Relaxed point defects in Cu2GeO3 (Cc)

Each is one defect in a periodic cell, named by the atoms that it adds and removes. Nearby atoms may have rearranged, and its site needn't be the most stable one. Unless it was free, the lattice is the bulk crystal's, which may come from another functional.

Mn in place of one Ge atom (Cu24Ge11MnO36, charge +3), loosely relaxed in r2SCAN:
72
Lattice="-6.5799 -5.3243 -5.1152 -6.5799 5.3243 -5.1152 3.2938 0 -10.2103" pbc="T T T"
Mn -8.083 1.065 -17.924
O -8.049 0.535 -16.155
O -5.178 -0.816 -15.906
Ge -3.472 -0.887 -15.457
O -5.295 2.891 -15.505
Ge -8.94 -0.853 -15.42
Cu -3.452 -4.327 -15.256
Cu -6.526 1.277 -15.26
Cu -5.839 -2.046 -14.637
Cu -3.073 3.24 -14.612
O -3.295 -0.453 -13.695
O -8.799 -0.488 -13.635
O -3.107 -4.387 -13.387
O -5.979 0.805 -13.345
O -0.712 -2.799 -13.158
O -5.982 -2.926 -12.992
O -3.389 2.357 -12.996
Ge -4.278 0.834 -12.869
Ge -9.738 0.839 -12.825
Cu -1.706 -1.203 -12.684
Cu -7.306 -1.291 -12.608
Cu -4.69 3.837 -12.581
Cu -3.901 -3.187 -12.235
Cu -1.196 2.107 -12.153
Cu -6.658 2.081 -12.128
O -9.617 0.442 -11.053
O -4.084 0.385 -11.119
O 1.388 0.383 -11.088
O -1.278 -0.876 -10.758
O -4.068 4.535 -10.783
O -6.734 -0.91 -10.742
O -4.124 -2.432 -10.501
O -6.948 2.931 -10.478
O -1.477 2.955 -10.509
Ge -5.028 -0.929 -10.296
Ge 0.415 -0.9 -10.257
Ge -10.577 -0.838 -10.188
Cu -5.24 -4.091 -10.145
Cu -8.162 1.346 -10.085
Cu -2.632 1.333 -10.105
Cu -4.732 3.248 -9.563
Cu -7.451 -2.108 -9.498
Cu -1.975 -2.145 -9.546
O -4.877 -0.428 -8.557
O 0.555 -0.433 -8.51
O -10.438 -0.334 -8.446
O -4.853 -4.535 -8.211
O -7.541 0.938 -8.229
O -2.057 0.989 -8.22
O -2.261 -2.976 -7.885
O -7.855 -2.941 -7.881
O -4.947 2.415 -7.891
Ge -5.84 0.893 -7.764
Ge -0.369 0.923 -7.727
Cu -9.122 -1.414 -7.544
Cu -3.453 -1.367 -7.538
Cu -6.175 4.004 -7.538
Cu -5.559 -3.229 -7.065
Cu -2.774 2.198 -6.965
Cu -8.172 2.107 -6.922
O -5.743 0.408 -6.014
O -0.249 0.453 -5.978
O -2.919 -0.794 -5.69
O -5.703 4.538 -5.609
O -5.892 -2.413 -5.414
O -3.158 2.949 -5.282
Ge -1.228 -0.86 -5.199
Cu -4.31 1.333 -4.977
Cu -3.79 -2.153 -4.682
O -1.103 -0.451 -3.433
O -3.809 0.754 -3.086
Ge -2.096 0.831 -2.625

Mn in place of one Ge atom (Cu24Ge11MnO36, charge +1, atomic moments summing to 1.7 μB), relaxed in r2SCAN:
72
Lattice="-6.5799 -5.3243 -5.1152 -6.5799 5.3243 -5.1152 3.2938 0 -10.2103" pbc="T T T"
Mn -8.011 1.129 -17.847
O -8.06 0.478 -16.026
O -5.147 -0.854 -15.88
O -5.31 2.9 -15.568
Ge -8.94 -0.905 -15.373
Ge -3.452 -0.908 -15.405
Cu -6.576 1.374 -15.25
Cu -3.508 -4.241 -15.191
Cu -5.84 -2.053 -14.608
Cu -3.065 3.232 -14.629
O -3.271 -0.473 -13.651
O -8.874 -0.584 -13.57
O -3.133 -4.411 -13.334
O -5.963 0.83 -13.349
O -5.975 -2.924 -12.962
O -3.364 2.343 -13.012
Ge -4.263 0.83 -12.868
Cu -1.535 -1.229 -12.777
Ge -9.767 0.806 -12.838
Cu -7.354 -1.329 -12.58
Cu -4.634 3.882 -12.619
Cu -3.872 -3.22 -12.167
Cu -6.645 2.092 -12.125
Cu -1.183 2.085 -12.118
O -9.637 0.44 -11.072
O -4.114 0.398 -11.109
O 1.404 0.395 -11.078
O -1.285 -0.838 -10.771
O -4.06 4.44 -10.764
O -6.744 -0.907 -10.745
O -4.126 -2.413 -10.473
O -1.447 2.917 -10.457
O -6.972 2.961 -10.493
Ge -5.047 -0.92 -10.28
Ge 0.406 -0.892 -10.271
Ge -10.578 -0.851 -10.19
Cu -5.301 -4.02 -10.114
Cu -2.671 1.318 -10.102
Cu -8.224 1.431 -10.114
Cu -1.979 -2.128 -9.575
Cu -7.453 -2.113 -9.502
Cu -4.741 3.184 -9.548
O -10.39 -0.366 -8.496
O -4.905 -0.437 -8.536
O 0.562 -0.436 -8.523
O -7.577 0.873 -8.264
O -4.885 -4.555 -8.219
O -2.038 0.964 -8.234
O -2.285 -3.019 -7.942
O -7.837 -2.933 -7.871
O -5.001 2.386 -7.877
Ge -5.897 0.871 -7.744
Ge -0.355 0.924 -7.731
Cu -3.503 -1.461 -7.544
Cu -9.075 -1.326 -7.515
Cu -6.202 3.991 -7.539
Cu -5.574 -3.232 -7.073
Cu -8.311 2.116 -7.046
Cu -2.759 2.154 -6.97
O -5.78 0.412 -5.99
O -0.223 0.456 -5.982
O -2.906 -0.663 -5.782
O -5.699 4.528 -5.627
O -5.841 -2.405 -5.419
O -3.15 2.939 -5.318
Ge -1.245 -0.826 -5.209
Cu -4.349 1.379 -4.987
Cu -3.692 -2.071 -4.767
O -1.116 -0.428 -3.444
O -3.743 -2.755 -3.053
O -3.806 0.751 -3.087
Ge -2.1 0.851 -2.609

Mn in place of one Ge atom (Cu24Ge11MnO36, charge -1, atomic moments summing to 3.8 μB), loosely relaxed in r2SCAN:
72
Lattice="-6.5799 -5.3243 -5.1152 -6.5799 5.3243 -5.1152 3.2938 0 -10.2103" pbc="T T T"
Mn -7.855 1.167 -17.726
O -8.001 0.363 -15.998
O -5.134 -0.888 -15.886
O -5.319 2.911 -15.592
Ge -8.918 -0.992 -15.352
Ge -3.442 -0.912 -15.408
Cu -6.546 1.367 -15.316
Cu -3.702 -4.282 -15.011
Cu -5.804 -2.105 -14.622
Cu -3.03 3.26 -14.587
O -3.279 -0.444 -13.656
O -8.882 -0.618 -13.559
O -5.953 0.874 -13.392
O -3.007 -4.247 -13.276
O -6.01 -2.937 -12.96
O -3.35 2.359 -12.988
Ge -4.268 0.859 -12.878
Cu -1.602 -1.267 -12.763
Ge -9.783 0.778 -12.842
Cu -7.378 -1.449 -12.605
Cu -4.623 3.967 -12.631
Cu -6.656 2.119 -12.166
Cu -1.154 2.072 -12.118
Cu -3.723 -3.155 -12.015
O -9.62 0.416 -11.082
O -4.166 0.414 -11.119
O 1.402 0.392 -11.064
O -6.797 -0.864 -10.759
O -1.294 -0.788 -10.778
O -4.021 4.368 -10.773
O -6.963 2.986 -10.535
O -4.186 -2.368 -10.387
O -1.402 2.848 -10.425
Ge -5.113 -0.877 -10.264
Ge 0.39 -0.895 -10.262
Ge -10.539 -0.879 -10.173
Cu -8.25 1.485 -10.161
Cu -5.439 -3.932 -10.053
Cu -2.682 1.247 -10.124
Cu -2.011 -2.15 -9.66
Cu -7.477 -2.127 -9.53
Cu -4.738 3.168 -9.534
O -10.346 -0.426 -8.488
O -4.945 -0.412 -8.518
O 0.53 -0.441 -8.515
O -7.59 0.899 -8.3
O -2.059 0.906 -8.256
O -4.905 -4.595 -8.207
O -2.309 -3.053 -8.021
O -7.726 -2.981 -7.869
O -5.012 2.396 -7.863
Ge -5.934 0.904 -7.735
Ge -0.39 0.919 -7.709
Cu -9.038 -1.431 -7.552
Cu -3.521 -1.509 -7.536
Cu -6.206 4.059 -7.533
Cu -8.417 2.158 -7.13
Cu -5.551 -3.272 -7.024
Cu -2.771 2.111 -6.994
O -0.246 0.445 -5.967
O -5.836 0.47 -5.979
O -2.923 -0.535 -5.86
O -5.65 4.486 -5.626
O -5.771 -2.352 -5.429
O -3.089 2.919 -5.335
Ge -1.297 -0.842 -5.21
Cu -4.34 1.359 -5.016
Cu -3.639 -1.966 -4.811
O -1.131 -0.439 -3.445
O -3.702 -2.717 -3.137
O -3.772 0.77 -3.112
Ge -2.083 0.863 -2.6

Mn in place of one Ge atom (Cu24Ge11MnO36, atomic moments summing to 2.8 μB), loosely relaxed in r2SCAN:
72
Lattice="-6.5799 -5.3243 -5.1152 -6.5799 5.3243 -5.1152 3.2938 0 -10.2103" pbc="T T T"
Mn -7.971 1.15 -17.839
O -8.067 0.448 -16.051
O -5.148 -0.87 -15.886
O -5.323 2.903 -15.573
Ge -8.941 -0.939 -15.386
Ge -3.457 -0.914 -15.408
Cu -6.592 1.379 -15.302
Cu -3.585 -4.249 -15.134
Cu -5.822 -2.069 -14.607
Cu -3.052 3.245 -14.607
O -3.28 -0.467 -13.655
O -8.859 -0.58 -13.592
O -5.964 0.842 -13.382
O -3.084 -4.416 -13.297
O -5.955 -2.924 -12.955
O -3.36 2.342 -13.005
Ge -4.274 0.841 -12.877
Cu -1.539 -1.245 -12.777
Ge -9.766 0.791 -12.842
Cu -7.351 -1.341 -12.591
Cu -4.639 3.914 -12.615
Cu -6.653 2.102 -12.154
Cu -3.823 -3.215 -12.128
Cu -1.181 2.066 -12.126
O -9.617 0.421 -11.08
O -4.146 0.413 -11.115
O 1.396 0.387 -11.075
O -1.293 -0.819 -10.772
O -4.06 4.416 -10.759
O -6.753 -0.916 -10.745
O -4.119 -2.388 -10.456
O -1.419 2.907 -10.468
O -6.96 2.975 -10.519
Ge -5.061 -0.908 -10.276
Ge 0.394 -0.894 -10.261
Ge -10.57 -0.849 -10.183
Cu -5.331 -3.991 -10.083
Cu -2.697 1.299 -10.097
Cu -8.225 1.447 -10.138
Cu -1.992 -2.129 -9.596
Cu -7.457 -2.125 -9.498
Cu -4.738 3.182 -9.521
O -4.915 -0.437 -8.528
O 0.551 -0.426 -8.519
O -10.371 -0.327 -8.496
O -7.567 0.897 -8.28
O -4.889 -4.573 -8.2
O -2.032 0.993 -8.232
O -2.293 -3.031 -7.968
O -7.821 -2.951 -7.864
O -4.983 2.384 -7.854
Ge -5.895 0.884 -7.741
Ge -0.356 0.94 -7.72
Cu -3.521 -1.487 -7.523
Cu -9.089 -1.363 -7.533
Cu -6.212 4.016 -7.529
Cu -8.319 2.13 -7.061
Cu -5.564 -3.259 -7.035
Cu -2.756 2.162 -6.945
O -5.793 0.415 -5.988
O -0.221 0.466 -5.976
O -2.898 -0.618 -5.799
O -5.685 4.524 -5.614
O -5.84 -2.406 -5.402
O -3.132 2.942 -5.279
Ge -1.244 -0.827 -5.215
Cu -4.361 1.377 -4.987
Cu -3.69 -2.072 -4.834
O -1.125 -0.439 -3.445
O -3.738 -2.767 -3.116
O -3.804 0.721 -3.085
Ge -2.102 0.847 -2.609

Mn in place of one Ge atom (Cu24Ge11MnO36, charge +2, atomic moments summing to 0.7 μB), loosely relaxed in r2SCAN:
72
Lattice="-6.5799 -5.3243 -5.1152 -6.5799 5.3243 -5.1152 3.2938 0 -10.2103" pbc="T T T"
Mn -8.062 1.068 -17.857
O -8.065 0.492 -16.011
O -5.143 -0.858 -15.867
O -5.296 2.899 -15.555
Ge -8.947 -0.887 -15.352
Ge -3.443 -0.903 -15.405
Cu -3.469 -4.214 -15.234
Cu -6.569 1.362 -15.222
Cu -5.831 -2.066 -14.61
Cu -3.077 3.226 -14.642
O -3.258 -0.462 -13.658
O -8.871 -0.562 -13.552
O -3.174 -4.424 -13.372
O -5.958 0.839 -13.338
O -6.024 -2.938 -12.972
O -3.368 2.354 -13.011
Ge -4.255 0.831 -12.869
Cu -1.444 -1.106 -12.77
Ge -9.762 0.831 -12.823
Cu -7.361 -1.357 -12.584
Cu -4.619 3.888 -12.609
Cu -3.948 -3.242 -12.216
Cu -6.636 2.091 -12.103
Cu -1.19 2.123 -12.114
O -4.107 0.391 -11.113
O 1.405 0.41 -11.086
O -9.653 0.455 -11.055
O -6.754 -0.891 -10.758
O -1.269 -0.857 -10.779
O -4.069 4.473 -10.756
O -4.141 -2.428 -10.51
O -6.985 2.939 -10.464
O -1.471 2.926 -10.443
Ge -5.053 -0.93 -10.301
Ge 0.424 -0.888 -10.278
Cu -5.243 -4.09 -10.151
Ge -10.592 -0.858 -10.202
Cu -2.691 1.345 -10.104
Cu -8.238 1.431 -10.087
Cu -1.981 -2.144 -9.589
Cu -4.749 3.193 -9.558
Cu -7.476 -2.091 -9.517
O -4.914 -0.448 -8.554
O -10.417 -0.407 -8.495
O 0.561 -0.447 -8.526
O -4.87 -4.531 -8.234
O -7.594 0.858 -8.245
O -2.07 0.925 -8.238
O -2.275 -2.993 -7.925
O -7.847 -2.91 -7.884
O -5.014 2.38 -7.895
Ge -5.899 0.859 -7.756
Ge -0.384 0.893 -7.737
Cu -3.487 -1.431 -7.597
Cu -9.086 -1.304 -7.482
Cu -6.224 3.962 -7.54
Cu -5.582 -3.205 -7.112
Cu -8.281 2.094 -7.004
Cu -2.776 2.139 -6.986
O -5.769 0.409 -6.001
O -0.23 0.433 -5.99
O -2.919 -0.73 -5.779
O -5.715 4.531 -5.637
O -5.844 -2.407 -5.439
O -3.146 2.941 -5.336
Ge -1.252 -0.838 -5.208
Cu -4.346 1.39 -5.003
Cu -3.692 -2.085 -4.707
O -1.12 -0.425 -3.444
O -3.807 0.796 -3.094
O -3.87 -2.759 -3.017
Ge -2.093 0.867 -2.616
